Relaxed surfaces of Ba3Te2Sc2O12 (P42/mcm)

Miller indices refer to the conventional cell with roughly a = 8.2 Å, c = 8.1 Å. A slab's termination, or an adsorbate's site, needn't be the most stable one. Unless it was free, the lattice is the bulk crystal's, which may come from another functional.

A (100) slab (12 Ba, 48 O, 8 Sc and 8 Te atoms), relaxed in r2SCAN:
76
Lattice="8.0883 0 0 0 8.1375 0 0 0 32.075" pbc="T T F"
O 4.191 2.181 8.007
Ba 6.066 4.069 7.973
O 7.942 5.956 8.007
Te 4.043 2.028 9.825
Te 0.001 6.109 9.825
O 4.054 0.082 10.007
O 2.104 2.042 10.01
O 6.057 2.097 9.957
O 4.113 4.05 9.961
O 8.019 4.088 9.961
O 6.075 6.04 9.957
O 1.94 6.095 10.01
O 8.079 8.056 10.007
Sc 0.058 1.979 10.063
Sc 3.986 6.158 10.063
O 4.075 2.051 11.84
O 8.057 6.086 11.84
Ba 2.022 0 11.944
Ba 6.066 0 11.908
Ba 2.022 4.069 11.922
Ba 6.066 4.069 11.964
O 0.014 2.037 12.082
O 4.03 6.101 12.082
O 0.002 0.11 13.907
O 4.042 8.027 13.907
O 1.936 2.073 13.964
O 6.166 2.069 13.967
O 0.006 3.966 14.006
O 4.038 4.171 14.006
O 2.108 6.065 13.964
O 5.967 6.069 13.967
Sc 4.051 1.902 14.092
Te 0.006 2.009 14.062
Te 4.038 6.129 14.062
Sc 8.082 6.235 14.092
O 0.007 2.12 15.959
Ba 2.022 4.069 16.034
Ba 6.066 4.069 16.041
O 4.038 6.018 15.959
O 4.051 2.12 16.116
O 8.082 6.018 16.116
Sc 0.007 1.902 17.983
Te 4.05 2.009 18.013
Te 8.082 6.129 18.013
Sc 4.038 6.235 17.983
O 2.122 2.069 18.108
O 5.98 2.073 18.111
O 4.05 3.966 18.069
O 8.082 4.171 18.069
O 1.922 6.069 18.108
O 6.153 6.065 18.111
O 4.047 0.11 18.168
O 8.086 8.027 18.168
O 4.058 2.037 19.993
O 8.075 6.101 19.993
Ba 6.066 0 20.131
Ba 2.022 4.069 20.111
Ba 2.022 0 20.167
O 0.031 2.051 20.235
Ba 6.066 4.069 20.153
O 4.013 6.086 20.235
Sc 4.102 1.979 22.012
Sc 8.031 6.158 22.012
O 0.01 0.082 22.068
O 6.148 2.042 22.065
O 2.013 2.097 22.118
O 0.069 4.05 22.114
O 3.975 4.088 22.114
O 2.031 6.04 22.118
O 5.984 6.095 22.065
O 4.035 8.056 22.068
Te -0.001 2.028 22.25
Te 4.045 6.109 22.25
O 0.147 2.181 24.068
Ba 2.022 4.069 24.102
O 3.898 5.956 24.068

A (100) slab (12 Ba, 48 O, 8 Sc and 8 Te atoms), relaxed in r2SCAN with the first 36 atoms held:
76
Lattice="8.0883 0 0 0 8.1375 0 0 0 30.2199" pbc="T T F"
Te 4.044 2.018 12.043
Te 0 6.12 12.043
O 4.044 0.11 12.15
O 2.108 2.074 12.099
O 5.981 2.074 12.099
O 4.044 3.98 12.064
O 0 4.158 12.064
O 1.937 6.064 12.099
O 6.152 6.064 12.099
O 0 8.028 12.15
O 4.044 2.039 14.005
O 0 6.098 14.005
Ba 2.022 0 14.094
Ba 6.066 0 14.094
Ba 2.022 4.069 14.094
Ba 6.066 4.069 14.094
O 0 2.039 14.182
O 4.044 6.098 14.182
O 0 0.11 16.037
O 4.044 8.028 16.037
Te 0 2.018 16.145
O 1.937 2.074 16.089
O 6.152 2.074 16.089
O 0 3.98 16.123
O 4.044 4.158 16.123
O 2.108 6.064 16.089
Te 4.044 6.12 16.145
O 5.981 6.064 16.089
Sc 4.044 1.895 16.267
Sc 0 6.242 16.267
O 0 2.125 18.052
O 4.044 6.013 18.052
Ba 2.022 4.069 18.162
Ba 6.066 4.069 18.162
O 4.044 2.125 18.272
O 0 6.013 18.272
O 0 0.166 7.689
O 4.044 7.972 7.689
O 1.919 2.04 7.975
O 6.169 2.04 7.975
O 0 3.896 7.995
O 4.044 4.242 7.995
O 2.125 6.098 7.975
O 5.964 6.098 7.975
Sc 4.044 1.754 8.144
Te 0 1.994 8.125
Te 4.044 6.143 8.125
Sc 0 6.383 8.144
Ba 2.022 4.069 9.921
Ba 6.066 4.069 9.921
O 0 2.047 9.988
O 4.044 6.09 9.988
O 4.044 2.09 10.108
O 0 6.048 10.108
Sc 0 1.911 11.973
Sc 4.044 6.227 11.973
Sc 0 1.925 20.146
Sc 4.044 6.213 20.146
Te 4.044 2.022 20.175
O 4.044 3.982 20.223
O 0 4.156 20.223
Te 0 6.116 20.175
O 4.044 0.126 20.312
O 2.12 2.088 20.257
O 5.968 2.088 20.257
O 1.924 6.05 20.257
O 6.164 6.05 20.257
O 0 8.011 20.312
Ba 2.022 0 22.134
Ba 6.066 0 22.134
O 4.044 2.065 22.143
Ba 2.022 4.069 22.141
Ba 6.066 4.069 22.141
O 0 6.072 22.143
O 0 2.004 22.195
O 4.044 6.134 22.195

A (001) slab (12 Ba, 48 O, 8 Sc and 8 Te atoms), relaxed in r2SCAN with the first 38 atoms held:
76
Lattice="8.1375 0 0 0 8.1375 0 0 0 30.04" pbc="T T F"
O 6.013 0.11 11.944
Sc 1.895 1.895 11.944
O 4.158 2.039 11.944
Te 6.12 2.018 11.944
O 8.028 2.125 11.944
O 6.098 3.98 11.944
O 2.039 4.158 11.944
O 0.11 6.013 11.944
Te 2.018 6.12 11.944
O 3.98 6.098 11.944
Sc 6.242 6.242 11.944
O 2.125 8.028 11.944
O 6.064 2.074 13.881
O 2.074 6.064 13.881
Ba 4.069 0 13.966
Ba 0 4.069 13.966
Ba 4.069 4.069 13.966
O 2.074 2.074 14.052
O 6.064 6.064 14.052
O 2.125 0.11 15.988
Sc 6.242 1.895 15.988
Te 2.018 2.018 15.988
O 3.98 2.039 15.988
O 0.11 2.125 15.988
O 2.039 3.98 15.988
O 6.098 4.158 15.988
O 8.028 6.013 15.988
O 4.158 6.098 15.988
Te 6.12 6.12 15.988
Sc 1.895 6.242 15.988
O 6.013 8.028 15.988
O 2.074 2.074 17.925
O 6.064 6.064 17.925
Ba 4.069 0 18.01
Ba 0 4.069 18.01
Ba 4.069 4.069 18.01
O 6.064 2.074 18.096
O 2.074 6.064 18.096
O 2.079 0.097 7.799
O 0.097 2.079 7.799
O 8.04 6.058 7.799
O 6.058 8.04 7.799
O 3.984 2.034 7.916
O 2.034 3.984 7.916
O 6.104 4.153 7.916
O 4.153 6.104 7.916
Sc 6.198 1.939 7.975
Te 2.024 2.024 7.96
Te 6.114 6.114 7.96
Sc 1.939 6.198 7.975
O 2.047 2.047 9.846
O 6.091 6.091 9.846
Ba 4.069 0 9.883
Ba 0 4.069 9.883
Ba 4.069 4.069 9.898
O 6.074 2.064 9.969
O 2.064 6.074 9.969
O 4.15 2.046 19.991
O 6.091 3.987 19.991
O 2.046 4.15 19.991
O 3.987 6.091 19.991
O 5.974 0.115 20.087
Sc 1.927 1.927 20.117
Te 6.113 2.024 20.06
O 8.022 2.163 20.087
O 0.115 5.974 20.087
Te 2.024 6.113 20.06
Sc 6.21 6.21 20.117
O 2.163 8.022 20.087
O 5.996 2.142 21.96
Ba 4.069 4.069 21.985
O 2.142 5.996 21.96
Ba 4.069 0 22.072
O 2.213 2.213 22.068
Ba 0 4.069 22.072
O 5.925 5.925 22.068

A (112) slab (24 Ba, 96 O, 16 Sc and 16 Te atoms), relaxed in r2SCAN:
152
Lattice="11.5082 0 0 0 14.0662 0 0 0 29.0348" pbc="T T F"
Ba 0 10.813 7.845
Te 0 6.777 8.02
O 2.731 10.363 8.089
O 8.777 10.363 8.089
O 1.457 5.88 8.691
O 10.051 5.88 8.691
O 4.196 12.745 8.731
O 7.312 12.745 8.731
O 4.142 5.67 8.769
O 7.366 5.67 8.769
O 1.493 12.705 8.797
O 10.015 12.705 8.797
O 0 8.297 9.122
Ba 3.286 8.084 9.232
Ba 8.222 8.084 9.232
Ba 2.8 0.953 9.411
Ba 8.708 0.953 9.411
Te 2.848 11.601 9.499
Te 8.66 11.601 9.499
O 0 1.107 9.697
Sc 2.817 4.668 9.726
Sc 8.692 4.668 9.726
O 5.754 8.233 9.668
O 5.754 0.753 9.893
Sc 5.754 12.68 9.91
O 4.353 3.216 10.306
O 7.155 3.216 10.306
O 1.449 3.267 10.368
O 10.059 3.267 10.368
O 1.514 10.515 10.45
O 9.994 10.515 10.45
O 4.356 10.763 10.416
O 7.152 10.763 10.416
Ba 5.754 5.798 10.944
O 2.878 12.836 11.092
O 8.63 12.836 11.092
Ba 0 12.858 11.145
Te 5.754 2.17 11.199
Te 0 2.289 11.159
Sc 5.754 9.395 11.197
Sc 0 9.162 11.294
O 2.956 5.787 11.354
O 8.552 5.787 11.354
O 1.386 1.155 12.028
O 4.306 1.232 12.042
O 7.202 1.232 12.042
O 10.122 1.155 12.028
O 1.57 8.064 11.957
O 4.228 8.088 12.046
O 7.28 8.088 12.046
O 9.938 8.064 11.957
O 5.754 3.486 12.648
O 0 3.382 12.767
Ba 2.874 3.416 12.877
Ba 8.634 3.416 12.877
Te 2.842 6.978 12.866
Te 8.666 6.978 12.866
O 0 10.514 12.912
Ba 2.87 10.48 12.851
Ba 8.639 10.48 12.851
Sc 3.019 13.989 12.853
Sc 8.489 13.989 12.853
O 5.754 10.485 13.047
O 1.574 5.818 13.717
O 9.935 5.818 13.717
O 4.256 5.878 13.68
O 7.252 5.878 13.68
O 1.372 12.747 13.67
O 10.136 12.747 13.67
O 4.33 12.704 13.752
O 7.179 12.704 13.752
O 2.931 8.13 14.41
O 8.577 8.13 14.41
Ba 0 1.118 14.499
Sc 0 4.762 14.465
Ba 5.754 8.127 14.536
Te 0 11.616 14.5
Te 5.754 11.695 14.534
O 2.823 1.115 14.625
O 8.685 1.115 14.625
Sc 5.754 4.483 14.57
O 4.18 3.427 15.318
O 7.328 3.427 15.318
O 1.425 10.607 15.282
O 10.084 10.607 15.282
O 1.498 3.367 15.355
O 10.01 3.367 15.355
O 4.382 10.565 15.365
O 7.126 10.565 15.365
O 0 12.827 15.988
O 5.754 12.797 16.123
Te 2.912 2.267 16.169
Te 8.596 2.267 16.169
Ba 2.88 5.829 16.158
Ba 8.628 5.829 16.158
Sc 2.735 9.322 16.182
Sc 8.773 9.322 16.182
Ba 2.884 12.832 16.184
Ba 8.624 12.832 16.184
O 5.754 5.863 16.267
O 0 5.759 16.387
O 1.526 1.157 16.989
O 9.982 1.157 16.989
O 1.448 8.013 16.993
O 10.06 8.013 16.993
O 4.368 8.091 17.007
O 7.14 8.091 17.007
O 4.184 1.181 17.078
O 7.325 1.181 17.078
Sc 5.754 0.083 17.741
O 2.798 3.458 17.681
O 8.71 3.458 17.681
Te 0 7.075 17.836
Sc 0 13.916 17.838
Te 5.754 6.956 17.876
O 2.876 10.475 17.942
Ba 5.754 10.453 17.89
O 8.632 10.475 17.942
Ba 0 3.447 18.09
O 1.398 12.549 18.619
O 10.11 12.549 18.619
O 4.24 12.796 18.585
O 7.268 12.796 18.585
O 1.401 6.029 18.729
O 4.305 5.978 18.667
O 7.203 5.978 18.667
O 10.107 6.029 18.729
O 0 8.492 19.142
Sc 0 10.632 19.125
Sc 2.938 4.577 19.309
Sc 8.571 4.577 19.309
O 5.754 8.138 19.338
O 0 1.012 19.367
Te 2.906 11.711 19.536
Te 8.602 11.711 19.536
Ba 2.954 8.292 19.623
Ba 8.555 8.292 19.623
Ba 2.468 1.161 19.803
Ba 9.04 1.161 19.803
O 5.754 0.948 19.913
O 4.261 10.606 20.238
O 7.247 10.606 20.238
O 4.297 3.365 20.343
O 7.211 3.365 20.343
O 1.612 3.575 20.265
O 9.896 3.575 20.265
O 1.558 10.567 20.304
O 9.95 10.567 20.304
O 3.023 12.949 20.945
O 8.485 12.949 20.945
Te 5.754 2.468 21.015
Ba 5.754 12.499 21.189

A (001) slab (24 Ba, 96 O, 16 Sc and 16 Te atoms), relaxed in r2SCAN:
152
Lattice="8.1375 0 0 0 16.275 0 0 0 32.1476" pbc="T T F"
O 6.17 10.562 7.927
Ba 4.071 12.004 7.935
Ba 8.121 12.14 7.869
O 2.315 14.145 7.936
Ba 3.991 15.971 7.871
O 5.914 14.189 8.037
O 1.999 10.344 8.06
O 2.061 0.244 9.652
Sc 6.186 9.981 9.701
O 6.064 7.877 9.799
Sc 1.929 14.246 9.822
O 6.006 16.268 9.838
O 3.945 2.008 9.855
O 8.007 5.969 9.913
Te 1.999 10.128 9.915
O 8.01 14.151 9.864
Te 6.11 14.284 9.93
O 0.127 2.115 9.951
O 2.051 3.942 9.987
O 6.094 4.143 10
O 2.051 8.187 9.975
O 3.959 10.189 10.009
O 0.09 10.295 9.989
O 2.04 12.144 10.049
Te 2.022 2.06 10.131
O 4.188 6.028 10.061
Te 6.111 6.055 10.142
Sc 1.903 6.259 10.118
O 6.03 12.359 10.06
O 4.141 14.366 10.064
Sc 6.254 1.951 10.158
Ba 4.091 8.21 11.932
O 2.063 10.168 11.9
Ba 8.107 12.19 11.924
O 6.111 14.337 11.896
O 2.101 2.025 11.993
O 6.116 6.045 12.015
Ba 4.064 12.202 11.957
Ba 4.06 16.225 12.014
O 6.065 2.08 12.11
Ba 0.013 4.08 12.057
Ba 4.069 4.077 12.056
O 2.047 6.033 12.094
O 6.035 10.186 12.107
O 2.065 14.267 12.109
O 6.004 0.125 14.039
O 8.029 2.122 14.041
O 6.107 3.968 14.049
O 2.036 4.162 14.041
O 3.977 6.083 14.025
O 2.136 8.019 14.006
Sc 1.89 10.048 13.957
Te 6.11 10.166 14
O 8.021 10.27 14.038
O 6.091 12.141 14.028
O 2.036 12.297 14.025
O 3.986 14.249 14.038
Te 2.016 14.259 14.012
Sc 6.247 14.371 13.986
Te 6.12 2.019 14.1
O 4.165 2.054 14.058
O 0.117 6.014 14.058
Te 2.024 6.125 14.075
Sc 6.248 6.272 14.132
O 6.002 8.246 14.07
O 4.143 10.181 14.055
O 0.107 14.161 14.059
O 2.133 16.178 14.088
Sc 1.899 1.88 14.155
O 6.075 2.073 16.015
O 2.086 6.073 15.996
O 6.065 10.232 15.958
Ba 4.065 12.212 16.022
Ba 8.136 12.21 16.022
O 2.08 14.191 15.967
Ba 4.094 0.003 16.09
Ba 0.001 4.073 16.125
Ba 4.073 4.075 16.125
Ba 4.043 8.141 16.058
O 2.063 10.21 16.133
O 2.072 2.094 16.189
O 6.057 6.054 16.181
O 6.051 14.211 16.151
Sc 6.239 10.018 17.992
Te 2.017 10.156 18.047
Sc 1.89 14.41 18.016
O 2.135 0.109 18.078
Te 2.027 2.028 18.147
O 3.994 2.044 18.093
O 0.116 2.133 18.11
O 2.046 4.003 18.12
O 6.101 4.159 18.122
O 8.03 6.023 18.088
O 4.151 6.112 18.109
Te 6.122 6.122 18.135
O 6.005 8.041 18.06
O 2.134 8.262 18.109
O 3.972 10.192 18.089
O 0.109 10.259 18.107
O 2.03 12.106 18.099
O 6.101 12.3 18.106
O 4.161 14.221 18.123
O 8.02 14.152 18.09
Te 6.113 14.262 18.073
O 6.002 16.156 18.141
Sc 6.247 1.91 18.19
Sc 1.89 6.233 18.162
O 2.102 2.048 20.041
O 6.072 6.13 20.038
O 2.072 10.217 20.038
Ba 4.077 8.087 20.133
Ba 4.069 12.215 20.092
Ba 8.125 12.217 20.09
O 2.022 14.183 20.132
O 6.091 14.17 20.053
Ba 4.047 0.072 20.215
O 6.075 2.03 20.247
Ba 0.03 4.053 20.223
Ba 4.074 4.065 20.191
O 6.037 10.163 20.154
O 2.027 6.199 20.251
Sc 1.884 10.088 21.99
Te 6.115 10.197 22.017
Te 2.026 14.193 22.005
Sc 6.235 14.396 22.03
O 4.179 2.051 22.138
O 6.098 4.006 22.098
O 2.107 4.222 22.088
O 3.996 6.229 22.084
O 2.044 12.28 22.148
O 3.949 14.166 22.087
O 6.087 0.049 22.172
Te 6.138 1.991 22.232
O 8.047 2.157 22.159
Te 2.027 6.146 22.217
O 8.011 10.253 22.196
O 6.086 12.079 22.161
O 0.131 14.107 22.235
O 0.128 6.014 22.283
Sc 6.209 6.108 22.325
O 2.131 8.131 22.31
O 4.192 10.146 22.293
O 2.073 16.014 22.348
Sc 1.951 1.844 22.447
O 6.076 8.382 22.496
O 6.138 2.207 24.087
O 2.224 6.051 24.111
O 1.967 2.424 24.221
Ba 4.066 3.867 24.213
O 5.823 6.008 24.212
Ba 0.017 4.002 24.279
Ba 4.146 7.833 24.276
